Relaxed surfaces of Li3Ba4H10 (I4/mmm)

Miller indices refer to the conventional cell with roughly a = 4.0 Å, c = 30.0 Å. A slab's termination, or an adsorbate's site, needn't be the most stable one. Unless it was free, the lattice is the bulk crystal's, which may come from another functional.

A (001) slab (4 Ba, 10 H and 3 Li atoms, net moment 0.9 μB), relaxed in r2SCAN:
17
Lattice="4.0288 0 0 0 4.0288 0 0 0 28.2386" pbc="T T F"
H 0 0 8.159
Ba 2.014 2.014 8.19
Li 0 0 10.121
H 2.014 0 10.091
H 0 2.014 10.091
H 0 0 12.117
Ba 2.014 2.014 12.133
Li 0 0 14.119
H 2.014 0 14.119
H 0 2.014 14.119
H 0 0 16.122
Ba 2.014 2.014 16.106
Li 0 0 18.117
H 2.014 0 18.147
H 0 2.014 18.147
Ba 2.014 2.014 20.048
H 0 0 20.08

A (001) slab with Ba4Li3H8 beyond the crystal's formula (16 Ba, 38 H and 12 Li atoms, net moment 2.1 μB), relaxed in r2SCAN:
66
Lattice="5.6976 0 0 0 5.6976 0 0 0 43.2357" pbc="T T F"
H 0 0 8.058
Ba 2.849 0 8.177
Ba 0 2.849 8.178
H 1.422 1.422 10.092
H 4.276 1.422 10.092
H 1.422 4.276 10.092
H 4.276 4.276 10.092
Li 0 0 10.151
Li 2.849 2.849 10.164
H 0 0 12.126
H 2.849 2.849 12.117
Ba 2.849 0 12.162
Ba 0 2.849 12.163
Li 0 0 14.141
H 1.425 1.425 14.105
H 4.272 1.425 14.105
Li 2.849 2.849 14.144
H 1.425 4.272 14.105
H 4.272 4.272 14.105
H 0 0 16.119
Ba 2.849 0 16.147
Ba 0 2.849 16.148
H 2.849 2.849 16.12
Li 0 0 18.126
H 1.424 1.424 18.101
H 4.273 1.424 18.101
Li 2.849 2.849 18.127
H 1.424 4.273 18.101
H 4.273 4.273 18.101
Ba 2.849 0 20.119
Ba 0 2.849 20.121
H 0 0 20.318
H 2.849 2.849 20.317
H 2.849 0 22.918
H 0 2.849 22.918
Ba 0 0 23.116
Ba 2.849 2.849 23.115
Li 2.849 0 25.11
H 1.424 1.424 25.135
H 4.273 1.424 25.135
Li 0 2.849 25.109
H 1.424 4.273 25.135
H 4.273 4.273 25.135
Ba 0 0 27.089
H 2.849 0 27.117
H 0 2.849 27.116
Ba 2.849 2.849 27.088
Li 2.849 0 29.095
H 1.423 1.425 29.13
H 4.274 1.425 29.13
Li 0 2.849 29.092
H 1.423 4.272 29.13
H 4.274 4.272 29.13
Ba 0 0 31.074
H 2.849 0 31.109
H 0 2.849 31.119
Ba 2.849 2.849 31.073
Li 2.849 0 33.084
H 1.427 1.422 33.143
H 4.271 1.422 33.143
Li 0 2.849 33.072
H 1.427 4.276 33.143
H 4.271 4.276 33.143
Ba 0 0 35.059
Ba 2.849 2.849 35.058
H 2.849 0 35.178

A (001) slab with Ba4Li3H8 beyond the crystal's formula (8 Ba, 18 H and 6 Li atoms, net moment 1.5 μB), relaxed in r2SCAN:
32
Lattice="4.0288 0 0 0 4.0288 0 0 0 42.7478" pbc="T T F"
Ba 0 0 7.903
H 2.014 0 9.852
H 0 2.014 9.852
Li 2.014 2.014 9.941
Ba 0 0 11.899
H 2.014 2.014 11.887
H 2.014 0 13.867
H 0 2.014 13.867
Li 2.014 2.014 13.888
Ba 0 0 15.886
H 2.014 2.014 15.874
H 2.014 0 17.865
H 0 2.014 17.865
Li 2.014 2.014 17.868
Ba 0 0 19.86
H 2.014 2.014 20.082
H 0 0 22.666
Ba 2.014 2.014 22.887
Li 0 0 24.879
H 2.014 0 24.883
H 0 2.014 24.883
H 0 0 26.874
Ba 2.014 2.014 26.862
Li 0 0 28.86
H 2.014 0 28.881
H 0 2.014 28.881
Ba 2.014 2.014 30.848
H 0 0 30.861
Li 0 0 32.807
H 2.014 0 32.896
H 0 2.014 32.896
Ba 2.014 2.014 34.845

A (001) slab with Ba2H2 beyond the crystal's formula (10 Ba, 22 H and 6 Li atoms, net moment 2.7 μB), relaxed in r2SCAN:
38
Lattice="4.0288 0 0 0 8.0576 0 0 0 33.8435" pbc="T T F"
Ba 0 0 7.879
H 2.014 0 9.276
H 0 0 10.845
Ba 2.014 2.013 10.976
H 0 4.029 10.972
Ba 2.014 6.044 10.976
Li 0 0 12.923
H 2.014 0 12.89
H 0 2 12.919
Li 0 4.029 12.936
H 0 6.058 12.919
H 2.014 4.029 12.978
H 0 0 14.917
Ba 2.014 2.018 14.929
H 0 4.029 14.933
Ba 2.014 6.04 14.929
Li 0 0 16.922
H 2.014 0 16.922
H 0 2.013 16.922
Li 0 4.029 16.922
H 2.014 4.029 16.922
H 0 6.045 16.922
H 0 0 18.926
Ba 2.014 2.018 18.914
H 0 4.029 18.91
Ba 2.014 6.04 18.914
Li 0 0 20.921
H 0 2 20.925
Li 0 4.029 20.907
H 2.014 4.029 20.866
H 0 6.058 20.925
H 2.014 0 20.954
Ba 2.014 2.014 22.867
H 0 4.029 22.872
Ba 2.014 6.044 22.867
H 0 0 22.998
H 2.014 0 24.567
Ba 0 0 25.964

A (001) slab with Ba2H4 beyond the crystal's formula (10 Ba, 24 H and 6 Li atoms, net moment 1.4 μB), relaxed in r2SCAN:
40
Lattice="4.0288 0 0 0 8.0576 0 0 0 33.8435" pbc="T T F"
Ba 0 0 7.706
H 2.014 1.369 8.551
H 2.014 6.689 8.551
H 0 0 10.707
H 0 4.029 10.917
Ba 2.014 2.042 10.973
Ba 2.014 6.015 10.973
Li 0 0 12.91
H 2.014 0 12.856
H 0 1.997 12.899
Li 0 4.029 12.935
H 0 6.06 12.899
H 2.014 4.029 12.967
H 0 0 14.907
Ba 2.014 2.017 14.93
H 0 4.029 14.928
Ba 2.014 6.04 14.93
Li 0 0 16.922
H 2.014 0 16.922
H 0 2.013 16.922
Li 0 4.029 16.922
H 2.014 4.029 16.922
H 0 6.045 16.922
H 0 0 18.937
Ba 2.014 2.017 18.913
H 0 4.029 18.915
Ba 2.014 6.04 18.913
Li 0 0 20.934
H 0 1.997 20.944
Li 0 4.029 20.909
H 2.014 4.029 20.877
H 0 6.06 20.944
H 2.014 0 20.987
Ba 2.014 2.042 22.87
H 0 4.029 22.927
Ba 2.014 6.015 22.87
H 0 0 23.136
H 2.014 1.369 25.292
H 2.014 6.689 25.292
Ba 0 0 26.138

A (001) slab with Ba4H2 beyond the crystal's formula (12 Ba, 22 H and 6 Li atoms, net moment 3.9 μB), relaxed in r2SCAN:
40
Lattice="4.0288 0 0 0 8.0576 0 0 0 33.8435" pbc="T T F"
Ba 0 4.202 7.74
Ba 0 7.884 7.74
H 2.014 6.043 8.287
H 0 4.033 10.772
H 0 8.054 10.772
Ba 2.014 6.043 10.939
Ba 2.014 2.014 11.013
H 2.014 0.003 12.93
H 0 2.014 12.903
Li 0 4.046 12.943
H 2.014 4.026 12.93
Li 0 8.04 12.943
H 0 6.043 12.955
H 0 0.006 14.923
Ba 2.014 2.014 14.931
H 0 4.023 14.923
Ba 2.014 6.043 14.926
Li 0 0 16.922
H 2.014 0 16.922
H 0 2.014 16.918
Li 0 4.029 16.922
H 2.014 4.029 16.922
H 0 6.043 16.926
Ba 2.014 2.014 18.918
H 0 4.035 18.921
Ba 2.014 6.043 18.913
H 0 8.051 18.921
Li 0 0.017 20.901
H 0 2.014 20.889
Li 0 4.012 20.901
H 2.014 4.032 20.914
H 0 6.043 20.941
H 2.014 8.055 20.914
Ba 2.014 6.043 22.83
Ba 2.014 2.014 22.904
H 0 0.004 23.071
H 0 4.025 23.071
H 2.014 2.014 25.557
Ba 0 0.173 26.104
Ba 0 3.855 26.104

A (001) slab (4 Ba, 10 H and 3 Li atoms, net moment 0.8 μB), relaxed in RPBE:
17
Lattice="4.0885 0 0 0 4.0885 0 0 0 28.4758" pbc="T T F"
H 0 0 8.159
Ba 2.044 2.044 8.228
H 2.044 0 10.137
H 0 2.044 10.137
Li 0 0 10.173
H 0 0 12.198
Ba 2.044 2.044 12.223
Li 0 0 14.238
H 2.044 0 14.238
H 0 2.044 14.238
H 0 0 16.278
Ba 2.044 2.044 16.253
Li 0 0 18.303
H 2.044 0 18.339
H 0 2.044 18.339
Ba 2.044 2.044 20.248
H 0 0 20.317

A (001) slab with N added as an adsorbate (8 Ba, 20 H, 6 Li and 1 N atoms, net moment 2.5 μB), relaxed in RPBE with the first 24 atoms held:
35
Lattice="4.0885 4.0885 0 -4.0885 4.0885 0 0 0 28.4758" pbc="T T F"
H 0 0 6.909
H 0 4.088 6.909
Ba -2.044 2.044 6.978
Ba 2.044 2.044 6.978
Li 0 0 8.923
H 0 2.044 8.887
H -2.044 4.088 8.887
Li 0 4.088 8.923
H 2.044 4.088 8.887
H 0 6.133 8.887
H 0 0 10.948
H 0 4.088 10.948
Ba -2.044 2.044 10.973
Ba 2.044 2.044 10.973
Li 0 0 12.988
H 0 2.044 12.988
H -2.044 4.088 12.988
Li 0 4.088 12.988
H 2.044 4.088 12.988
H 0 6.133 12.988
H 0 0 15.028
Ba -2.044 2.044 15.003
Ba 2.044 2.044 15.003
H 0 4.088 15.028
H 2.044 4.088 16.815
H 0 2.044 16.997
H -2.044 4.088 17.043
Li 0.075 4.088 17.048
Li 4.013 4.088 17.048
H 0 6.133 16.997
H 0.202 4.088 19.001
H 3.887 4.088 19.001
Ba -2.044 2.108 19.066
Ba -2.044 6.069 19.066
N -2.044 4.088 20.758

A (001) slab with N added as an adsorbate (8 Ba, 20 H, 6 Li and 1 N atoms, net moment 0.8 μB), relaxed in RPBE with the first 24 atoms held:
35
Lattice="4.0885 4.0885 0 -4.0885 4.0885 0 0 0 28.4758" pbc="T T F"
H 0 0 6.909
H 0 4.088 6.909
Ba -2.044 2.044 6.978
Ba 2.044 2.044 6.978
Li 0 0 8.923
H 0 2.044 8.887
H -2.044 4.088 8.887
Li 0 4.088 8.923
H 2.044 4.088 8.887
H 0 6.133 8.887
H 0 0 10.948
H 0 4.088 10.948
Ba -2.044 2.044 10.973
Ba 2.044 2.044 10.973
Li 0 0 12.988
H 0 2.044 12.988
H -2.044 4.088 12.988
Li 0 4.088 12.988
H 2.044 4.088 12.988
H 0 6.133 12.988
H 0 0 15.028
Ba -2.044 2.044 15.003
Ba 2.044 2.044 15.003
H 0 4.088 15.028
Li 0.001 0.001 17.016
H 0 2.011 17.027
H -2.078 4.089 17.027
H 2.078 4.089 17.027
H 0.001 6.167 17.027
Li -0.001 4.088 17.382
Ba 2.045 2.045 18.98
Ba 2.044 6.132 18.98
H 0.001 0.001 19.233
N 0.002 4.091 19.406
H -0.003 4.086 20.445

A (001) slab with O added as an adsorbate (8 Ba, 20 H, 6 Li and 1 O atoms, net moment 0.1 μB), relaxed in RPBE with the first 24 atoms held:
35
Lattice="4.0885 4.0885 0 -4.0885 4.0885 0 0 0 28.4758" pbc="T T F"
H 0 0 6.909
H 0 4.088 6.909
Ba -2.044 2.044 6.978
Ba 2.044 2.044 6.978
Li 0 0 8.923
H 0 2.044 8.887
H -2.044 4.088 8.887
Li 0 4.088 8.923
H 2.044 4.088 8.887
H 0 6.133 8.887
H 0 0 10.948
H 0 4.088 10.948
Ba -2.044 2.044 10.973
Ba 2.044 2.044 10.973
Li 0 0 12.988
H 0 2.044 12.988
H -2.044 4.088 12.988
Li 0 4.088 12.988
H 2.044 4.088 12.988
H 0 6.133 12.988
H 0 0 15.028
Ba -2.044 2.044 15.003
Ba 2.044 2.044 15.003
H 0 4.088 15.028
H 0 6.133 16.762
H 0 2.044 16.976
H -2.044 4.088 16.951
H 2.044 4.088 16.951
Li 0 4.16 17.037
Li 0 8.105 17.037
H 0 4.295 19.002
H 0 7.97 19.002
Ba -1.936 2.044 19.106
Ba 1.936 2.044 19.106
O 0 2.044 20.5

A (001) slab with O added as an adsorbate (8 Ba, 20 H, 6 Li and 1 O atoms, net moment 0.1 μB), relaxed in RPBE with the first 24 atoms held:
35
Lattice="4.0885 4.0885 0 -4.0885 4.0885 0 0 0 28.4758" pbc="T T F"
H 0 0 6.909
H 0 4.088 6.909
Ba -2.044 2.044 6.978
Ba 2.044 2.044 6.978
Li 0 0 8.923
H 0 2.044 8.887
H -2.044 4.088 8.887
Li 0 4.088 8.923
H 2.044 4.088 8.887
H 0 6.133 8.887
H 0 0 10.948
H 0 4.088 10.948
Ba -2.044 2.044 10.973
Ba 2.044 2.044 10.973
Li 0 0 12.988
H 0 2.044 12.988
H -2.044 4.088 12.988
Li 0 4.088 12.988
H 2.044 4.088 12.988
H 0 6.133 12.988
H 0 0 15.028
Ba -2.044 2.044 15.003
Ba 2.044 2.044 15.003
H 0 4.088 15.028
Li -0.002 4.088 16.773
Li 4.088 4.088 17.129
H 0.001 2.098 17.171
H -1.99 4.088 17.173
H 1.992 4.088 17.171
H 0.001 6.079 17.171
H 0.004 4.088 18.688
H -4.085 4.088 19.136
Ba 2.044 2.046 19.202
Ba 2.044 6.131 19.202
O 0.005 4.088 19.662

A (001) slab with CO added as an adsorbate (8 Ba, 1 C, 20 H, 6 Li and 1 O atoms, net moment 1.8 μB), relaxed in RPBE with the first 24 atoms held:
36
Lattice="4.0885 4.0885 0 -4.0885 4.0885 0 0 0 28.4758" pbc="T T F"
H 0 0 6.909
H 0 4.088 6.909
Ba -2.044 2.044 6.978
Ba 2.044 2.044 6.978
Li 0 0 8.923
H 0 2.044 8.887
H -2.044 4.088 8.887
Li 0 4.088 8.923
H 2.044 4.088 8.887
H 0 6.133 8.887
H 0 0 10.948
H 0 4.088 10.948
Ba -2.044 2.044 10.973
Ba 2.044 2.044 10.973
Li 0 0 12.988
H 0 2.044 12.988
H -2.044 4.088 12.988
Li 0 4.088 12.988
H 2.044 4.088 12.988
H 0 6.133 12.988
H 0 0 15.028
Ba -2.044 2.044 15.003
Ba 2.044 2.044 15.003
H 0 4.088 15.028
H -0.015 2.05 16.945
Li 0.005 0.048 17.058
Li -0.001 4.041 17.064
H -2.04 4.075 17.057
H 2.045 4.07 17.06
H 0.009 6.132 17.091
H -0.033 0.155 19.027
Ba 2.008 6.14 19.048
Ba -1.97 6.164 19.05
H 0.002 3.969 19.101
C -0.103 6.705 21.079
O 0.923 6.901 21.662

A (001) slab with CO added as an adsorbate (8 Ba, 1 C, 20 H, 6 Li and 1 O atoms, net moment 1.7 μB), relaxed in RPBE with the first 24 atoms held:
36
Lattice="4.0885 4.0885 0 -4.0885 4.0885 0 0 0 28.4758" pbc="T T F"
H 0 0 6.909
H 0 4.088 6.909
Ba -2.044 2.044 6.978
Ba 2.044 2.044 6.978
Li 0 0 8.923
H 0 2.044 8.887
H -2.044 4.088 8.887
Li 0 4.088 8.923
H 2.044 4.088 8.887
H 0 6.133 8.887
H 0 0 10.948
H 0 4.088 10.948
Ba -2.044 2.044 10.973
Ba 2.044 2.044 10.973
Li 0 0 12.988
H 0 2.044 12.988
H -2.044 4.088 12.988
Li 0 4.088 12.988
H 2.044 4.088 12.988
H 0 6.133 12.988
H 0 0 15.028
Ba -2.044 2.044 15.003
Ba 2.044 2.044 15.003
H 0 4.088 15.028
Li -0.014 4.086 16.931
H -0.002 6.145 16.942
H -0.005 2.046 17.016
H -2.015 4.104 16.972
H 2.008 4.084 17.041
Li 0.011 8.159 17.059
H -0.04 4.75 18.892
Ba 1.976 2.039 19.127
H -4.043 4.048 19.111
Ba 2.042 6.088 19.116
C -0.104 4.019 19.835
O 1.066 4.089 20.491
